Relaxed structures: Fm-3m SrSe(100) on F-43m SiC(110)

2 cells of SrSe(100) on 3 of SiC(110), with [011] along [001]; the film is strained by +4.4% and −1.6% in the plane and −0.2% along its normal. The learned potential PET-MAD placed the film on the substrate, for up to three pairs of terminations. DFT then relaxed up to 6 Å on each side of the interface, with the rest of the substrate held and the rest of the film rigid, and the same atoms of each slab alone.

The interface (36 C, 12 Se, 36 Si and 12 Sr atoms), relaxed in r2SCAN+rVV10:
96
Lattice="0 4.3503 0 -9.2285 0 0 0 0 48" pbc="T T F"
C -6.155 1.129 6.579
C -3.079 1.129 6.579
C -0.002 1.129 6.579
Si -7.694 1.952 6.816
Si -4.618 1.952 6.816
Si -1.542 1.952 6.816
Si -6.154 0.003 8.048
Si -3.077 0.003 8.048
Si -0.001 0.003 8.048
C -7.692 3.291 8.085
C -4.616 3.291 8.085
C -1.54 3.291 8.085
C -6.154 1.085 9.63
C -3.078 1.085 9.63
C -0.002 1.085 9.63
Si -7.692 2.173 9.656
Si -4.616 2.173 9.656
Si -1.539 2.173 9.656
Si -6.153 0.003 11.171
Si -3.077 0.003 11.171
Si -0.001 0.003 11.171
C -7.692 3.267 11.175
C -4.616 3.267 11.175
C -1.54 3.267 11.175
C -6.152 1.088 12.709
C -3.076 1.088 12.709
C 0 1.088 12.709
Si -7.69 2.175 12.709
Si -4.614 2.175 12.709
Si -1.538 2.175 12.709
Si -6.152 0 14.247
Si -3.076 0 14.247
Si 0 0 14.247
C -7.69 3.263 14.247
C -4.614 3.263 14.247
C -1.538 3.263 14.247
C -6.152 1.088 15.785
C -3.076 1.088 15.785
C 0 1.088 15.785
Si -7.69 2.175 15.785
Si -4.614 2.175 15.785
Si -1.538 2.175 15.785
Si -6.152 0 17.323
Si -3.076 0 17.323
Si 0 0 17.323
C -7.69 3.263 17.323
C -4.614 3.263 17.323
C -1.538 3.263 17.323
C -6.152 1.101 18.84
C -3.07 1.086 18.877
C -0.006 1.087 18.877
Si -7.704 2.177 18.855
Si -4.601 2.177 18.855
Si -1.538 2.184 18.881
Si -6.152 4.332 20.329
Si -3.066 0.002 20.428
Si -0.01 0.002 20.428
C -7.701 3.26 20.381
C -4.604 3.26 20.381
C -1.538 3.253 20.435
C -6.152 1.123 21.857
Si -7.697 2.172 21.938
Si -4.607 2.172 21.939
C -9.226 1.105 22.012
C -3.077 1.105 22.012
Si -1.538 2.198 22.04
Si -6.152 4.131 23.055
C -7.638 3.254 23.429
C -4.666 3.254 23.429
C -1.538 3.326 23.521
Si -9.176 4.231 23.46
Si -3.128 4.231 23.46
Sr -6.15 2.645 25.703
Se -8.6 0.618 25.85
Se -3.701 0.618 25.851
Sr -1.536 2.738 26.04
Se -6.149 2.719 28.923
Sr -8.454 0.544 28.982
Sr -3.844 0.544 28.982
Se -1.535 2.731 29.085
Se -8.456 0.548 32.1
Se -3.842 0.548 32.1
Sr -6.149 2.724 32.1
Sr -1.535 2.724 32.1
Sr -8.456 0.548 35.219
Sr -3.842 0.548 35.219
Se -6.149 2.724 35.219
Se -1.535 2.724 35.219
Se -8.457 0.551 38.316
Se -3.843 0.551 38.316
Sr -6.143 2.728 38.342
Sr -1.529 2.728 38.342
Sr -8.455 0.553 41.364
Sr -3.841 0.553 41.364
Se -6.149 2.728 41.446
Se -1.535 2.728 41.446

The strained slab of Fm-3m SrSe(100) alone (12 Se and 12 Sr atoms), relaxed in r2SCAN+rVV10:
24
Lattice="0 4.3503 0 -9.2285 0 0 0 0 28.8" pbc="T T F"
Se -8.454 0.551 6.615
Se -3.84 0.551 6.615
Sr -6.146 2.725 6.696
Sr -1.531 2.725 6.696
Sr -8.454 0.548 9.718
Sr -3.84 0.548 9.718
Se -6.148 2.724 9.743
Se -1.534 2.724 9.743
Se -8.454 0.547 12.84
Se -3.84 0.547 12.84
Sr -6.147 2.722 12.84
Sr -1.533 2.722 12.84
Sr -8.454 0.547 15.958
Sr -3.84 0.547 15.958
Se -6.147 2.722 15.958
Se -1.533 2.722 15.958
Se -8.455 0.549 19.056
Se -3.841 0.549 19.056
Sr -6.141 2.727 19.081
Sr -1.527 2.727 19.081
Sr -8.453 0.551 22.104
Sr -3.839 0.551 22.104
Se -6.147 2.726 22.185
Se -1.533 2.726 22.185
